Relaxed structures: F-43m InP(110) on P3121 BaZnO2(01-12)

3 cells of InP(110) on 1 of BaZnO2(01-12), with [001] along [2-1-10]; the film is strained by −0.4% and −2.6% in the plane and +1.0% along its normal. The learned potential PET-MAD placed the film on the substrate, for up to three pairs of terminations. DFT then relaxed up to 6 Å on each side of the interface, with the rest of the substrate held and the rest of the film rigid, and the same atoms of each slab alone.

The interface (21 Ba, 33 In, 42 O, 33 P and 21 Zn atoms), relaxed in r2SCAN+rVV10:
150
Lattice="5.8628 0 0 0 12.1664 0 0 0 56" pbc="T T F"
O 5.494 4.646 7.301
O 2.184 8.601 7.621
Ba 0.951 2.705 8.088
Ba 0.938 6.504 8.199
O 4.271 2.102 8.389
Zn 3.776 8.876 8.381
Ba 0.9 10.531 8.43
Zn 4.161 4.153 8.466
Zn 3.622 0.426 8.614
O 4.136 10.837 8.584
O 2.493 4.559 9.287
O 5.131 8.227 9.467
O 1.939 0.644 9.67
O 5.36 4.191 10.307
Zn 1.229 4.691 10.863
O 1.283 10.137 11.001
Ba 3.809 2.365 11.106
Ba 3.975 6.27 11.094
Zn 0.51 8.388 11.07
O 1.332 6.688 11.206
Ba 3.903 10.457 11.227
Zn 1.193 12.135 11.301
O 5.353 0.359 12.069
O 2.119 3.97 12.405
O 5.044 8.648 12.603
O 2.423 0.03 12.938
Zn 4.147 0.458 13.66
O 4.259 5.894 13.753
Ba 1.014 2.089 13.922
Zn 3.432 4.169 13.887
Ba 1.014 6.25 13.852
Ba 0.904 10.252 13.887
O 4.259 2.444 14.021
Zn 4.147 7.881 14.114
O 2.423 8.308 14.836
O 5.044 11.857 15.171
O 2.112 4.41 15.4
O 5.354 7.959 15.734
O 1.328 1.656 16.55
Zn 1.215 8.387 16.456
Ba 3.945 2.012 16.649
Ba 3.836 6.015 16.684
Ba 3.945 10.017 16.718
Zn 0.501 12.098 16.684
O 1.328 10.373 16.817
Zn 1.215 3.643 16.911
O 5.354 4.071 17.633
O 2.112 7.619 17.967
O 5.044 0.172 18.196
O 2.423 3.721 18.531
Zn 4.147 4.149 19.253
O 4.259 9.585 19.346
Ba 1.014 9.941 19.445
Ba 0.904 1.777 19.48
Ba 1.014 5.78 19.515
Zn 3.432 7.86 19.48
O 4.259 6.135 19.614
Zn 4.147 11.572 19.707
O 2.423 11.999 20.429
O 5.044 3.382 20.764
O 2.041 8.144 20.908
O 5.359 11.587 21.426
Zn 1.261 12.065 22.031
O 1.268 5.467 22.065
O 1.344 1.849 22.225
Zn 0.73 3.648 22.24
Ba 3.788 9.632 22.191
Ba 3.963 5.563 22.318
Zn 1.122 7.405 22.397
Ba 3.985 1.689 22.466
O 5.357 7.824 23.392
O 2.268 11.408 23.623
O 5.499 3.688 23.858
O 2.405 7.74 23.852
O 2.649 3.653 24.184
Ba 1.222 1.748 24.893
Zn 4.018 7.707 24.891
Ba 0.965 9.53 24.887
Ba 1.223 5.589 24.962
Zn 3.539 11.458 25.134
Zn 4.19 3.95 25.199
O 3.837 1.072 25.518
O 3.915 9.658 25.606
O 3.921 5.923 25.692
P 5.804 3.587 27.323
P 0.297 11.665 27.371
In 4.507 1.4 27.526
P 0.259 7.67 27.465
In 4.523 5.765 27.724
In 4.617 9.68 27.694
P 2.94 1.558 29.52
In 1.372 3.553 29.458
P 2.885 5.593 29.608
In 1.477 7.679 29.646
P 2.995 9.688 29.618
In 1.455 11.691 29.592
P 0.042 3.57 31.646
In 4.359 1.574 31.652
In 4.375 5.578 31.678
P 0.006 7.625 31.703
In 4.413 9.677 31.712
P 0.022 11.717 31.684
P 2.951 1.555 33.778
In 1.45 3.582 33.778
P 2.951 5.61 33.778
In 1.45 7.637 33.778
P 2.951 9.666 33.778
In 1.45 11.693 33.778
In 4.381 1.554 35.879
P 0.02 3.583 35.879
In 4.381 5.609 35.879
P 0.02 7.638 35.879
In 4.381 9.665 35.879
P 0.02 11.694 35.879
P 2.951 1.555 37.981
In 1.45 3.582 37.981
P 2.951 5.61 37.981
In 1.45 7.637 37.981
P 2.951 9.666 37.981
In 1.45 11.693 37.981
In 4.381 1.554 40.083
P 0.02 3.583 40.083
In 4.381 5.609 40.083
P 0.02 7.638 40.083
In 4.381 9.665 40.083
P 0.02 11.694 40.083
P 2.951 1.555 42.184
In 1.45 3.582 42.185
P 2.951 5.61 42.184
In 1.45 7.637 42.185
P 2.951 9.666 42.184
In 1.45 11.693 42.185
In 4.404 1.558 44.248
In 4.404 5.613 44.248
In 4.404 9.668 44.248
P 0.052 3.585 44.31
P 0.052 7.64 44.31
P 0.052 11.696 44.31
P 2.959 1.557 46.355
P 2.959 5.612 46.355
P 2.959 9.668 46.355
In 1.46 3.584 46.468
In 1.46 7.64 46.468
In 1.46 11.695 46.468
In 4.803 1.56 48.042
In 4.803 5.615 48.042
In 4.803 9.671 48.042
P 0.208 3.587 48.718
P 0.208 7.642 48.718
P 0.208 11.697 48.718

The strained slab of F-43m InP(110) alone (33 In and 33 P atoms), relaxed in r2SCAN+rVV10:
66
Lattice="5.8628 0 0 0 12.1664 0 0 0 34.56" pbc="T T F"
P 0.217 3.58 6.53
P 0.217 7.635 6.53
P 0.217 11.691 6.53
In 4.804 1.552 7.212
In 4.804 5.607 7.212
In 4.804 9.663 7.212
In 1.448 3.578 8.778
In 1.448 7.634 8.778
In 1.448 11.689 8.778
P 2.955 1.55 8.904
P 2.955 5.606 8.905
P 2.955 9.661 8.904
P 0.054 3.576 10.946
P 0.054 7.631 10.946
P 0.054 11.687 10.946
In 4.405 1.548 11.006
In 4.405 5.603 11.006
In 4.405 9.659 11.006
P 2.953 1.544 13.075
In 1.451 3.571 13.075
P 2.953 5.6 13.075
In 1.451 7.627 13.075
P 2.953 9.655 13.075
In 1.451 11.682 13.075
In 4.382 1.543 15.177
P 0.021 3.572 15.176
In 4.382 5.599 15.177
P 0.021 7.628 15.176
In 4.382 9.654 15.177
P 0.021 11.683 15.176
P 2.953 1.544 17.278
In 1.451 3.571 17.278
P 2.953 5.6 17.278
In 1.451 7.627 17.278
P 2.953 9.655 17.278
In 1.451 11.682 17.278
In 4.382 1.543 19.38
P 0.021 3.572 19.38
In 4.382 5.599 19.38
P 0.021 7.628 19.38
In 4.382 9.654 19.38
P 0.021 11.683 19.38
P 2.953 1.544 21.482
In 1.451 3.571 21.482
P 2.953 5.6 21.482
In 1.451 7.627 21.482
P 2.953 9.655 21.482
In 1.451 11.682 21.482
In 4.405 1.547 23.545
In 4.405 5.602 23.545
In 4.405 9.658 23.545
P 0.053 3.574 23.608
P 0.053 7.63 23.608
P 0.053 11.685 23.608
P 2.96 1.546 25.653
P 2.96 5.602 25.653
P 2.96 9.657 25.653
In 1.461 3.574 25.766
In 1.461 7.629 25.766
In 1.461 11.685 25.766
In 4.804 1.549 27.339
In 4.804 5.605 27.339
In 4.804 9.66 27.339
P 0.209 3.576 28.016
P 0.209 7.631 28.016
P 0.209 11.687 28.016
